Relaxed structures from a DFT study of an adlayer of atomic H on Mo(321)

They can include metastable forms and reference structures, such as a clean host or a free molecule. Learned potentials proposed many of the starting structures, and made any amorphous part.

A slab (HMo66), relaxed in rev-vdW-DF2 with the first 30 atoms held:
67
Lattice="9.9571 0 0 -1.9914 11.1768 0 0 0 22.5" pbc="T T F"
Mo 0 0 6
Mo 7.966 1.863 6
Mo 5.974 3.726 6
Mo 3.983 5.588 6
Mo 1.991 7.451 6
Mo 0 9.314 6
Mo 2.987 0.532 6.841
Mo 0.996 2.395 6.841
Mo 8.961 4.258 6.841
Mo 6.97 6.121 6.841
Mo 4.978 7.983 6.841
Mo 2.987 9.846 6.841
Mo 5.974 1.065 7.683
Mo 3.983 2.927 7.683
Mo 1.991 4.79 7.683
Mo 0 6.653 7.683
Mo 7.966 8.516 7.683
Mo 5.974 10.379 7.683
Mo 8.961 1.597 8.525
Mo 6.97 3.46 8.525
Mo 4.978 5.322 8.525
Mo 2.987 7.185 8.525
Mo 0.996 9.048 8.525
Mo -0.996 10.911 8.525
Mo 3.983 0.266 9.366
Mo 1.991 2.129 9.366
Mo 0 3.992 9.366
Mo 7.966 5.854 9.366
Mo 5.974 7.717 9.366
Mo 3.983 9.58 9.366
Mo 6.989 0.79 10.214
Mo 4.999 2.654 10.216
Mo 3.006 4.516 10.221
Mo 1.02 6.374 10.225
Mo -0.972 8.238 10.218
Mo 6.992 10.103 10.213
Mo 0.037 1.304 11.064
Mo 8.003 3.167 11.068
Mo 6.012 5.027 11.068
Mo 4.023 6.889 11.073
Mo 2.034 8.757 11.074
Mo 0.039 10.617 11.067
Mo 3.023 1.833 11.903
Mo 1.034 3.697 11.91
Mo -0.959 5.565 11.909
Mo 7.01 7.434 11.899
Mo 5.015 9.292 11.911
Mo 3.024 11.161 11.902
Mo 7.994 0.514 12.766
Mo 6.004 2.376 12.775
Mo 4.008 4.215 12.772
Mo 1.999 6.098 12.804
Mo 0.023 7.973 12.767
Mo 7.992 9.829 12.773
Mo 0.963 1.09 13.482
Mo 8.929 2.941 13.483
Mo 6.935 4.81 13.482
Mo 4.96 6.641 13.494
Mo 2.971 8.574 13.498
Mo 0.967 10.395 13.485
Mo 3.957 1.561 14.226
Mo 1.97 3.401 14.23
Mo -0.033 5.278 14.223
Mo 7.932 7.172 14.215
Mo 5.956 9.03 14.219
Mo 3.966 10.903 14.229
H 3.131 6.813 14.301

A slab (HMo66), relaxed in rev-vdW-DF2 with the first 30 atoms held:
67
Lattice="9.9571 0 0 -1.9914 11.1768 0 0 0 22.5" pbc="T T F"
Mo 0 0 6
Mo 7.966 1.863 6
Mo 5.974 3.726 6
Mo 3.983 5.588 6
Mo 1.991 7.451 6
Mo 0 9.314 6
Mo 2.987 0.532 6.841
Mo 0.996 2.395 6.841
Mo 8.961 4.258 6.841
Mo 6.97 6.121 6.841
Mo 4.978 7.983 6.841
Mo 2.987 9.846 6.841
Mo 5.974 1.065 7.683
Mo 3.983 2.927 7.683
Mo 1.991 4.79 7.683
Mo 0 6.653 7.683
Mo 7.966 8.516 7.683
Mo 5.974 10.379 7.683
Mo 8.961 1.597 8.525
Mo 6.97 3.46 8.525
Mo 4.978 5.322 8.525
Mo 2.987 7.185 8.525
Mo 0.996 9.048 8.525
Mo -0.996 10.911 8.525
Mo 3.983 0.266 9.366
Mo 1.991 2.129 9.366
Mo 0 3.992 9.366
Mo 7.966 5.854 9.366
Mo 5.974 7.717 9.366
Mo 3.983 9.58 9.366
Mo 6.99 0.788 10.22
Mo 4.997 2.65 10.215
Mo 3.006 4.521 10.214
Mo 1.018 6.379 10.218
Mo -0.974 8.243 10.217
Mo 6.995 10.105 10.218
Mo 0.036 1.304 11.069
Mo 8.005 3.167 11.069
Mo 6.012 5.027 11.069
Mo 4.023 6.894 11.069
Mo 2.034 8.756 11.071
Mo 0.041 10.623 11.069
Mo 3.004 1.861 11.876
Mo 1.036 3.707 11.904
Mo -0.96 5.567 11.903
Mo 7.009 7.43 11.91
Mo 5.021 9.293 11.904
Mo 3.02 11.159 11.918
Mo 7.988 0.514 12.776
Mo 5.993 2.376 12.778
Mo 4.005 4.233 12.772
Mo 2.015 6.101 12.772
Mo 0.024 7.971 12.772
Mo 7.989 9.832 12.773
Mo 0.987 1.099 13.476
Mo 8.933 2.952 13.478
Mo 6.939 4.806 13.478
Mo 4.95 6.68 13.481
Mo 2.959 8.537 13.481
Mo 0.973 10.407 13.467
Mo 2.007 3.417 14.231
Mo -0.028 5.3 14.216
Mo 7.954 7.154 14.218
Mo 5.95 9.033 14.228
Mo 3.993 1.609 14.283
Mo 3.935 10.887 14.253
H 4.973 0.65 15.602

A slab (HMo66), relaxed in rev-vdW-DF2 with the first 30 atoms held:
67
Lattice="9.9571 0 0 -1.9914 11.1768 0 0 0 22.5" pbc="T T F"
Mo 0 0 6
Mo 7.966 1.863 6
Mo 5.974 3.726 6
Mo 3.983 5.588 6
Mo 1.991 7.451 6
Mo 0 9.314 6
Mo 2.987 0.532 6.841
Mo 0.996 2.395 6.841
Mo 8.961 4.258 6.841
Mo 6.97 6.121 6.841
Mo 4.978 7.983 6.841
Mo 2.987 9.846 6.841
Mo 5.974 1.065 7.683
Mo 3.983 2.927 7.683
Mo 1.991 4.79 7.683
Mo 0 6.653 7.683
Mo 7.966 8.516 7.683
Mo 5.974 10.379 7.683
Mo 8.961 1.597 8.525
Mo 6.97 3.46 8.525
Mo 4.978 5.322 8.525
Mo 2.987 7.185 8.525
Mo 0.996 9.048 8.525
Mo -0.996 10.911 8.525
Mo 3.983 0.266 9.366
Mo 1.991 2.129 9.366
Mo 0 3.992 9.366
Mo 7.966 5.854 9.366
Mo 5.974 7.717 9.366
Mo 3.983 9.58 9.366
Mo 6.992 0.79 10.216
Mo 5.003 2.654 10.219
Mo 3.009 4.514 10.221
Mo 1.018 6.375 10.218
Mo -0.973 8.243 10.213
Mo 6.991 10.102 10.216
Mo 0.038 1.302 11.07
Mo 8.004 3.164 11.07
Mo 6.015 5.029 11.07
Mo 4.02 6.89 11.072
Mo 2.03 8.753 11.069
Mo 0.041 10.622 11.066
Mo 3.032 1.842 11.905
Mo 1.031 3.7 11.913
Mo -0.963 5.575 11.904
Mo 7.009 7.433 11.903
Mo 5.014 9.29 11.902
Mo 3.027 11.155 11.908
Mo 7.994 0.521 12.774
Mo 6.005 2.381 12.771
Mo 4.022 4.239 12.776
Mo 2.006 6.099 12.78
Mo 0.028 7.973 12.766
Mo 7.99 9.827 12.773
Mo 0.975 1.057 13.471
Mo 8.936 2.935 13.506
Mo 6.95 4.824 13.48
Mo 4.941 6.679 13.484
Mo 2.952 8.533 13.479
Mo 0.972 10.396 13.485
Mo 3.96 1.58 14.224
Mo 1.959 3.398 14.227
Mo -0.044 5.336 14.235
Mo 7.95 7.165 14.227
Mo 5.943 9.018 14.219
Mo 3.971 10.884 14.218
H 0.187 3.644 15.14

A slab (HMo66), relaxed in rev-vdW-DF2 with the first 30 atoms held:
67
Lattice="9.9571 0 0 -1.9914 11.1768 0 0 0 22.5" pbc="T T F"
Mo 0 0 6
Mo 7.966 1.863 6
Mo 5.974 3.726 6
Mo 3.983 5.588 6
Mo 1.991 7.451 6
Mo 0 9.314 6
Mo 2.987 0.532 6.841
Mo 0.996 2.395 6.841
Mo 8.961 4.258 6.841
Mo 6.97 6.121 6.841
Mo 4.978 7.983 6.841
Mo 2.987 9.846 6.841
Mo 5.974 1.065 7.683
Mo 3.983 2.927 7.683
Mo 1.991 4.79 7.683
Mo 0 6.653 7.683
Mo 7.966 8.516 7.683
Mo 5.974 10.379 7.683
Mo 8.961 1.597 8.525
Mo 6.97 3.46 8.525
Mo 4.978 5.322 8.525
Mo 2.987 7.185 8.525
Mo 0.996 9.048 8.525
Mo -0.996 10.911 8.525
Mo 3.983 0.266 9.366
Mo 1.991 2.129 9.366
Mo 0 3.992 9.366
Mo 7.966 5.854 9.366
Mo 5.974 7.717 9.366
Mo 3.983 9.58 9.366
Mo 6.996 0.786 10.225
Mo 5.001 2.648 10.216
Mo 3.006 4.517 10.213
Mo 1.015 6.378 10.216
Mo -0.977 8.24 10.217
Mo 6.995 10.098 10.223
Mo 0.041 1.304 11.074
Mo 8.004 3.167 11.069
Mo 6.009 5.03 11.069
Mo 4.019 6.893 11.068
Mo 2.028 8.752 11.065
Mo 0.039 10.619 11.072
Mo 3.032 1.852 11.9
Mo 1.034 3.704 11.908
Mo -0.959 5.565 11.906
Mo 7.008 7.421 11.904
Mo 5.013 9.29 11.909
Mo 3.02 11.157 11.905
Mo 7.974 0.517 12.793
Mo 5.997 2.38 12.777
Mo 4.006 4.242 12.77
Mo 2.015 6.103 12.773
Mo 0.027 7.968 12.777
Mo 8.009 9.816 12.784
Mo 0.959 1.096 13.497
Mo 8.921 2.976 13.482
Mo 6.931 4.819 13.486
Mo 4.941 6.676 13.49
Mo 2.956 8.527 13.483
Mo 0.982 10.392 13.472
H 7.457 11.08 14.145
Mo 3.954 1.576 14.219
Mo 1.972 3.432 14.223
Mo -0.027 5.308 14.225
Mo 7.934 7.143 14.226
Mo 5.94 9.002 14.224
Mo 3.948 10.885 14.225

A slab (H3Mo66), relaxed in rev-vdW-DF2 with the first 30 atoms held:
69
Lattice="9.9571 0 0 -1.9914 11.1768 0 0 0 22.5" pbc="T T F"
Mo 0 0 6
Mo 7.966 1.863 6
Mo 5.974 3.726 6
Mo 3.983 5.588 6
Mo 1.991 7.451 6
Mo 0 9.314 6
Mo 2.987 0.532 6.841
Mo 0.996 2.395 6.841
Mo 8.961 4.258 6.841
Mo 6.97 6.121 6.841
Mo 4.978 7.983 6.841
Mo 2.987 9.846 6.841
Mo 5.974 1.065 7.683
Mo 3.983 2.927 7.683
Mo 1.991 4.79 7.683
Mo 0 6.653 7.683
Mo 7.966 8.516 7.683
Mo 5.974 10.379 7.683
Mo 8.961 1.597 8.525
Mo 6.97 3.46 8.525
Mo 4.978 5.322 8.525
Mo 2.987 7.185 8.525
Mo 0.996 9.048 8.525
Mo -0.996 10.911 8.525
Mo 3.983 0.266 9.366
Mo 1.991 2.129 9.366
Mo 0 3.992 9.366
Mo 7.966 5.854 9.366
Mo 5.974 7.717 9.366
Mo 3.983 9.58 9.366
Mo 6.989 0.791 10.219
Mo 5.002 2.651 10.222
Mo 3.006 4.517 10.219
Mo 1.019 6.376 10.222
Mo -0.977 8.243 10.219
Mo 6.994 10.102 10.222
Mo 0.039 1.306 11.067
Mo 8.004 3.165 11.068
Mo 6.013 5.032 11.066
Mo 4.021 6.89 11.068
Mo 2.031 8.758 11.067
Mo 0.038 10.616 11.068
Mo 3.023 1.833 11.909
Mo 1.036 3.705 11.9
Mo -0.96 5.559 11.909
Mo 7.01 7.431 11.899
Mo 5.014 9.284 11.909
Mo 3.027 11.157 11.899
Mo 7.986 0.494 12.757
Mo 5.984 2.369 12.805
Mo 4.003 4.219 12.757
Mo 2.001 6.095 12.805
Mo 0.02 7.945 12.757
Mo 7.976 9.82 12.805
Mo 0.969 1.123 13.498
Mo 8.936 2.905 13.497
Mo 6.943 4.848 13.498
Mo 4.953 6.631 13.497
Mo 2.961 8.574 13.498
Mo 0.97 10.356 13.497
Mo 3.943 1.554 14.223
Mo 1.959 3.429 14.233
Mo -0.04 5.279 14.223
Mo 7.933 7.155 14.233
Mo 5.935 9.005 14.223
Mo 3.95 10.88 14.233
H 7.102 3.094 14.313
H 3.119 6.82 14.314
H -0.865 10.546 14.312

A slab (H3Mo66), relaxed in rev-vdW-DF2 with the first 30 atoms held:
69
Lattice="9.9571 0 0 -1.9914 11.1768 0 0 0 22.5" pbc="T T F"
Mo 0 0 6
Mo 7.966 1.863 6
Mo 5.974 3.726 6
Mo 3.983 5.588 6
Mo 1.991 7.451 6
Mo 0 9.314 6
Mo 2.987 0.532 6.841
Mo 0.996 2.395 6.841
Mo 8.961 4.258 6.841
Mo 6.97 6.121 6.841
Mo 4.978 7.983 6.841
Mo 2.987 9.846 6.841
Mo 5.974 1.065 7.683
Mo 3.983 2.927 7.683
Mo 1.991 4.79 7.683
Mo 0 6.653 7.683
Mo 7.966 8.516 7.683
Mo 5.974 10.379 7.683
Mo 8.961 1.597 8.525
Mo 6.97 3.46 8.525
Mo 4.978 5.322 8.525
Mo 2.987 7.185 8.525
Mo 0.996 9.048 8.525
Mo -0.996 10.911 8.525
Mo 3.983 0.266 9.366
Mo 1.991 2.129 9.366
Mo 0 3.992 9.366
Mo 7.966 5.854 9.366
Mo 5.974 7.717 9.366
Mo 3.983 9.58 9.366
Mo 6.985 0.799 10.216
Mo 4.994 2.656 10.22
Mo 3.008 4.523 10.221
Mo 1.023 6.381 10.22
Mo -0.976 8.245 10.216
Mo 6.988 10.106 10.215
Mo 0.031 1.304 11.065
Mo 8.004 3.169 11.068
Mo 6.016 5.028 11.072
Mo 4.029 6.904 11.073
Mo 2.03 8.758 11.067
Mo 0.039 10.624 11.063
Mo 2.999 1.857 11.873
Mo 1.032 3.709 11.909
Mo -0.953 5.573 11.892
Mo 7 7.437 11.926
Mo 4.996 9.317 11.87
Mo 3.014 11.158 11.912
Mo 7.975 0.499 12.774
Mo 5.981 2.35 12.773
Mo 3.979 4.231 12.796
Mo 2.005 6.11 12.765
Mo 0.018 7.965 12.774
Mo 7.977 9.825 12.772
Mo 0.976 1.088 13.471
Mo 8.921 2.95 13.478
Mo 6.951 4.778 13.489
Mo 4.968 6.719 13.488
Mo 2.977 8.549 13.473
Mo 0.966 10.419 13.464
Mo 1.994 3.39 14.23
Mo -0.055 5.319 14.219
Mo 3.966 1.58 14.294
H 5.124 4.957 14.287
Mo 7.931 7.159 14.252
Mo 5.983 9.064 14.294
Mo 3.948 10.876 14.259
H 5.003 0.675 15.604
H 7.008 8.124 15.601

A slab (H3Mo66), relaxed in rev-vdW-DF2 with the first 30 atoms held:
69
Lattice="9.9571 0 0 -1.9914 11.1768 0 0 0 22.5" pbc="T T F"
Mo 0 0 6
Mo 7.966 1.863 6
Mo 5.974 3.726 6
Mo 3.983 5.588 6
Mo 1.991 7.451 6
Mo 0 9.314 6
Mo 2.987 0.532 6.841
Mo 0.996 2.395 6.841
Mo 8.961 4.258 6.841
Mo 6.97 6.121 6.841
Mo 4.978 7.983 6.841
Mo 2.987 9.846 6.841
Mo 5.974 1.065 7.683
Mo 3.983 2.927 7.683
Mo 1.991 4.79 7.683
Mo 0 6.653 7.683
Mo 7.966 8.516 7.683
Mo 5.974 10.379 7.683
Mo 8.961 1.597 8.525
Mo 6.97 3.46 8.525
Mo 4.978 5.322 8.525
Mo 2.987 7.185 8.525
Mo 0.996 9.048 8.525
Mo -0.996 10.911 8.525
Mo 3.983 0.266 9.366
Mo 1.991 2.129 9.366
Mo 0 3.992 9.366
Mo 7.966 5.854 9.366
Mo 5.974 7.717 9.366
Mo 3.983 9.58 9.366
Mo 6.989 0.793 10.22
Mo 4.999 2.652 10.229
Mo 3.011 4.512 10.223
Mo 1.017 6.378 10.213
Mo -0.981 8.245 10.214
Mo 6.99 10.104 10.221
Mo 0.037 1.309 11.07
Mo 8.002 3.165 11.069
Mo 6.014 5.031 11.07
Mo 4.021 6.898 11.068
Mo 2.026 8.755 11.059
Mo 0.035 10.618 11.065
Mo 3.022 1.836 11.917
Mo 1.032 3.714 11.898
Mo -0.962 5.567 11.901
Mo 7.004 7.431 11.911
Mo 5.013 9.292 11.9
Mo 3.024 11.145 11.9
Mo 7.984 0.496 12.764
Mo 5.977 2.347 12.799
Mo 3.984 4.242 12.789
Mo 2.014 6.106 12.765
Mo 0.024 7.94 12.761
Mo 7.976 9.822 12.798
Mo 0.966 1.114 13.498
Mo 8.937 2.913 13.497
Mo 6.96 4.819 13.519
Mo 4.959 6.701 13.497
Mo 2.949 8.535 13.483
Mo 0.969 10.366 13.494
Mo 3.944 1.534 14.229
Mo 1.947 3.446 14.226
Mo -0.045 5.308 14.217
Mo 7.941 7.152 14.237
Mo 5.934 9.017 14.235
Mo 3.934 10.856 14.229
H 7.113 3.068 14.315
H 5.12 4.951 14.296
H -0.86 10.53 14.303

A slab (H3Mo66), relaxed in rev-vdW-DF2 with the first 30 atoms held:
69
Lattice="9.9571 0 0 -1.9914 11.1768 0 0 0 22.5" pbc="T T F"
Mo 0 0 6
Mo 7.966 1.863 6
Mo 5.974 3.726 6
Mo 3.983 5.588 6
Mo 1.991 7.451 6
Mo 0 9.314 6
Mo 2.987 0.532 6.841
Mo 0.996 2.395 6.841
Mo 8.961 4.258 6.841
Mo 6.97 6.121 6.841
Mo 4.978 7.983 6.841
Mo 2.987 9.846 6.841
Mo 5.974 1.065 7.683
Mo 3.983 2.927 7.683
Mo 1.991 4.79 7.683
Mo 0 6.653 7.683
Mo 7.966 8.516 7.683
Mo 5.974 10.379 7.683
Mo 8.961 1.597 8.525
Mo 6.97 3.46 8.525
Mo 4.978 5.322 8.525
Mo 2.987 7.185 8.525
Mo 0.996 9.048 8.525
Mo -0.996 10.911 8.525
Mo 3.983 0.266 9.366
Mo 1.991 2.129 9.366
Mo 0 3.992 9.366
Mo 7.966 5.854 9.366
Mo 5.974 7.717 9.366
Mo 3.983 9.58 9.366
Mo 6.987 0.794 10.215
Mo 4.995 2.654 10.211
Mo 3.005 4.531 10.217
Mo 1.018 6.384 10.222
Mo -0.974 8.242 10.218
Mo 6.99 10.103 10.219
Mo 0.033 1.305 11.064
Mo 8.005 3.169 11.066
Mo 6.014 5.028 11.071
Mo 4.022 6.906 11.063
Mo 2.03 8.757 11.07
Mo 0.041 10.624 11.068
Mo 2.999 1.863 11.869
Mo 1.029 3.71 11.908
Mo -0.96 5.567 11.903
Mo 7.001 7.44 11.929
Mo 4.997 9.312 11.882
Mo 3.017 11.163 11.913
Mo 7.98 0.506 12.771
Mo 5.983 2.381 12.769
Mo 3.986 4.238 12.756
Mo 2.011 6.112 12.769
Mo 0.026 7.979 12.78
Mo 7.989 9.835 12.773
Mo 0.986 1.093 13.471
Mo 8.931 2.953 13.481
Mo 6.942 4.779 13.488
Mo 4.952 6.692 13.5
Mo 2.99 8.549 13.476
Mo 0.976 10.419 13.465
Mo 2.01 3.41 14.225
Mo -0.045 5.326 14.218
Mo 3.98 1.618 14.284
Mo 7.913 7.176 14.261
Mo 5.978 9.104 14.295
Mo 3.953 10.902 14.26
H 6.269 5.956 14.827
H 4.994 0.695 15.6
H 7.113 8.263 15.585

A slab (H6Mo66), relaxed in rev-vdW-DF2 with the first 30 atoms held:
72
Lattice="9.9571 0 0 -1.9914 11.1768 0 0 0 22.5" pbc="T T F"
Mo 0 0 6
Mo 7.966 1.863 6
Mo 5.974 3.726 6
Mo 3.983 5.588 6
Mo 1.991 7.451 6
Mo 0 9.314 6
Mo 2.987 0.532 6.841
Mo 0.996 2.395 6.841
Mo 8.961 4.258 6.841
Mo 6.97 6.121 6.841
Mo 4.978 7.983 6.841
Mo 2.987 9.846 6.841
Mo 5.974 1.065 7.683
Mo 3.983 2.927 7.683
Mo 1.991 4.79 7.683
Mo 0 6.653 7.683
Mo 7.966 8.516 7.683
Mo 5.974 10.379 7.683
Mo 8.961 1.597 8.525
Mo 6.97 3.46 8.525
Mo 4.978 5.322 8.525
Mo 2.987 7.185 8.525
Mo 0.996 9.048 8.525
Mo -0.996 10.911 8.525
Mo 3.983 0.266 9.366
Mo 1.991 2.129 9.366
Mo 0 3.992 9.366
Mo 7.966 5.854 9.366
Mo 5.974 7.717 9.366
Mo 3.983 9.58 9.366
Mo 6.991 0.798 10.221
Mo 5.005 2.653 10.223
Mo 3.008 4.524 10.222
Mo 1.022 6.379 10.223
Mo -0.975 8.25 10.221
Mo 6.996 10.104 10.223
Mo 0.041 1.307 11.066
Mo 8.005 3.169 11.068
Mo 6.016 5.033 11.068
Mo 4.022 6.894 11.068
Mo 2.032 8.758 11.067
Mo 0.039 10.62 11.067
Mo 3.027 1.844 11.9
Mo 1.034 3.706 11.904
Mo -0.957 5.569 11.901
Mo 7.008 7.433 11.903
Mo 5.017 9.295 11.9
Mo 3.025 11.158 11.903
Mo 8.006 0.503 12.754
Mo 5.975 2.359 12.811
Mo 4.022 4.229 12.754
Mo 1.991 6.085 12.812
Mo 0.04 7.954 12.753
Mo 7.967 9.812 12.812
Mo 0.984 1.097 13.482
Mo 8.941 2.896 13.533
Mo 6.957 4.826 13.48
Mo 4.957 6.621 13.533
Mo 2.974 8.551 13.481
Mo 0.977 10.348 13.534
Mo 3.909 1.598 14.242
Mo 1.951 3.398 14.236
Mo -0.073 5.325 14.242
Mo 7.924 7.125 14.235
Mo 5.9 9.051 14.242
Mo 3.945 10.85 14.236
H 7.106 3.079 14.311
H 3.121 6.804 14.313
H -0.859 10.527 14.313
H 0.179 3.629 15.156
H 6.152 7.354 15.155
H 2.171 11.077 15.156

A slab (H6Mo66), relaxed in rev-vdW-DF2 with the first 30 atoms held:
72
Lattice="9.9571 0 0 -1.9914 11.1768 0 0 0 22.5" pbc="T T F"
Mo 0 0 6
Mo 7.966 1.863 6
Mo 5.974 3.726 6
Mo 3.983 5.588 6
Mo 1.991 7.451 6
Mo 0 9.314 6
Mo 2.987 0.532 6.841
Mo 0.996 2.395 6.841
Mo 8.961 4.258 6.841
Mo 6.97 6.121 6.841
Mo 4.978 7.983 6.841
Mo 2.987 9.846 6.841
Mo 5.974 1.065 7.683
Mo 3.983 2.927 7.683
Mo 1.991 4.79 7.683
Mo 0 6.653 7.683
Mo 7.966 8.516 7.683
Mo 5.974 10.379 7.683
Mo 8.961 1.597 8.525
Mo 6.97 3.46 8.525
Mo 4.978 5.322 8.525
Mo 2.987 7.185 8.525
Mo 0.996 9.048 8.525
Mo -0.996 10.911 8.525
Mo 3.983 0.266 9.366
Mo 1.991 2.129 9.366
Mo 0 3.992 9.366
Mo 7.966 5.854 9.366
Mo 5.974 7.717 9.366
Mo 3.983 9.58 9.366
Mo 6.987 0.792 10.225
Mo 4.997 2.658 10.221
Mo 2.999 4.524 10.218
Mo 1.01 6.393 10.209
Mo -0.979 8.26 10.215
Mo 6.994 10.111 10.227
Mo 0.041 1.315 11.07
Mo 8 3.17 11.064
Mo 6.008 5.035 11.062
Mo 4.02 6.897 11.066
Mo 2.03 8.765 11.062
Mo 0.04 10.63 11.068
Mo 4.999 0 11.887
Mo 2.999 1.869 11.889
Mo 0.999 3.743 11.877
Mo -0.991 5.589 11.869
Mo 7.008 7.437 11.895
Mo 5.011 9.291 11.912
Mo 7.969 0.497 12.765
Mo 5.953 2.358 12.802
Mo 3.974 4.228 12.762
Mo 1.987 6.088 12.777
Mo 0.004 7.937 12.757
Mo 7.96 9.824 12.798
Mo 0.989 1.141 13.48
Mo 8.957 2.933 13.472
Mo 6.958 4.857 13.479
Mo 4.94 6.669 13.472
Mo 2.947 8.549 13.464
Mo 0.995 10.393 13.477
Mo 7.958 7.134 14.246
Mo 3.946 1.605 14.32
H 7.106 3.092 14.273
Mo 1.948 3.48 14.319
Mo 0 5.33 14.288
Mo 5.902 9.007 14.253
H -0.843 10.545 14.264
Mo 3.927 10.888 14.315
H 4.969 0.667 15.625
H 3.028 2.621 15.62
H 0.989 4.443 15.641
H 5.006 9.982 15.596

A slab (H6Mo66), relaxed in rev-vdW-DF2 with the first 30 atoms held:
72
Lattice="9.9571 0 0 -1.9914 11.1768 0 0 0 22.5" pbc="T T F"
Mo 0 0 6
Mo 7.966 1.863 6
Mo 5.974 3.726 6
Mo 3.983 5.588 6
Mo 1.991 7.451 6
Mo 0 9.314 6
Mo 2.987 0.532 6.841
Mo 0.996 2.395 6.841
Mo 8.961 4.258 6.841
Mo 6.97 6.121 6.841
Mo 4.978 7.983 6.841
Mo 2.987 9.846 6.841
Mo 5.974 1.065 7.683
Mo 3.983 2.927 7.683
Mo 1.991 4.79 7.683
Mo 0 6.653 7.683
Mo 7.966 8.516 7.683
Mo 5.974 10.379 7.683
Mo 8.961 1.597 8.525
Mo 6.97 3.46 8.525
Mo 4.978 5.322 8.525
Mo 2.987 7.185 8.525
Mo 0.996 9.048 8.525
Mo -0.996 10.911 8.525
Mo 3.983 0.266 9.366
Mo 1.991 2.129 9.366
Mo 0 3.992 9.366
Mo 7.966 5.854 9.366
Mo 5.974 7.717 9.366
Mo 3.983 9.58 9.366
Mo 6.988 0.797 10.221
Mo 4.998 2.651 10.223
Mo 2.997 4.523 10.221
Mo 1.012 6.386 10.217
Mo -0.98 8.258 10.216
Mo 6.996 10.112 10.222
Mo 0.04 1.315 11.065
Mo 8.001 3.173 11.064
Mo 6.006 5.032 11.062
Mo 4.019 6.892 11.065
Mo 2.031 8.761 11.067
Mo 0.043 10.628 11.069
Mo 3.002 1.857 11.894
Mo 1.003 3.733 11.881
Mo -0.989 5.585 11.869
Mo 7.006 7.44 11.893
Mo 5.014 9.288 11.906
Mo 3.025 11.162 11.908
Mo 7.975 0.496 12.754
Mo 5.968 2.365 12.805
Mo 3.976 4.204 12.761
Mo 1.971 6.081 12.805
Mo 0 7.938 12.755
Mo 7.962 9.826 12.799
Mo 0.99 1.146 13.483
Mo 8.959 2.932 13.475
Mo 6.953 4.854 13.48
Mo 4.943 6.634 13.48
Mo 2.949 8.568 13.491
Mo 0.975 10.375 13.486
Mo 7.952 7.137 14.229
Mo 5.916 9.015 14.22
Mo 3.938 1.597 14.318
H 7.106 3.095 14.283
Mo 1.948 3.447 14.331
Mo -0.012 5.315 14.3
H 3.113 6.808 14.3
H -0.858 10.561 14.284
Mo 3.92 10.883 14.264
H 4.972 0.645 15.606
H 3.042 2.603 15.636
H 0.977 4.411 15.647

A slab (H6Mo66), relaxed in rev-vdW-DF2 with the first 30 atoms held:
72
Lattice="9.9571 0 0 -1.9914 11.1768 0 0 0 22.5" pbc="T T F"
Mo 0 0 6
Mo 7.966 1.863 6
Mo 5.974 3.726 6
Mo 3.983 5.588 6
Mo 1.991 7.451 6
Mo 0 9.314 6
Mo 2.987 0.532 6.841
Mo 0.996 2.395 6.841
Mo 8.961 4.258 6.841
Mo 6.97 6.121 6.841
Mo 4.978 7.983 6.841
Mo 2.987 9.846 6.841
Mo 5.974 1.065 7.683
Mo 3.983 2.927 7.683
Mo 1.991 4.79 7.683
Mo 0 6.653 7.683
Mo 7.966 8.516 7.683
Mo 5.974 10.379 7.683
Mo 8.961 1.597 8.525
Mo 6.97 3.46 8.525
Mo 4.978 5.322 8.525
Mo 2.987 7.185 8.525
Mo 0.996 9.048 8.525
Mo -0.996 10.911 8.525
Mo 3.983 0.266 9.366
Mo 1.991 2.129 9.366
Mo 0 3.992 9.366
Mo 7.966 5.854 9.366
Mo 5.974 7.717 9.366
Mo 3.983 9.58 9.366
Mo 6.991 0.791 10.225
Mo 5 2.653 10.222
Mo 2.999 4.521 10.216
Mo 1.01 6.391 10.209
Mo -0.979 8.26 10.216
Mo 6.995 10.112 10.228
Mo 0.04 1.315 11.07
Mo 8.003 3.17 11.063
Mo 6.009 5.039 11.059
Mo 4.015 6.895 11.065
Mo 2.026 8.758 11.059
Mo 0.046 10.629 11.069
Mo 3.003 1.869 11.891
Mo 1.003 3.741 11.877
Mo -0.988 5.59 11.869
Mo 7.012 7.439 11.897
Mo 5.012 9.282 11.907
Mo 3.025 11.166 11.914
Mo 7.966 0.492 12.771
Mo 5.97 2.372 12.796
Mo 3.978 4.227 12.762
Mo 1.993 6.091 12.778
Mo 0.012 7.94 12.758
Mo 7.981 9.826 12.795
Mo 0.987 1.143 13.482
Mo 8.96 2.932 13.47
Mo 6.966 4.851 13.478
Mo 4.945 6.638 13.464
Mo 2.939 8.527 13.502
Mo 0.989 10.388 13.482
Mo 7.961 7.14 14.242
Mo 5.903 8.964 14.224
Mo 3.938 1.611 14.315
H 7.11 3.093 14.277
Mo 1.947 3.475 14.32
Mo 0.007 5.339 14.285
H -0.843 10.554 14.275
Mo 3.899 10.898 14.273
H 4.14 9.178 15.137
H 5.006 0.709 15.607
H 3.014 2.602 15.626
H 0.965 4.421 15.64
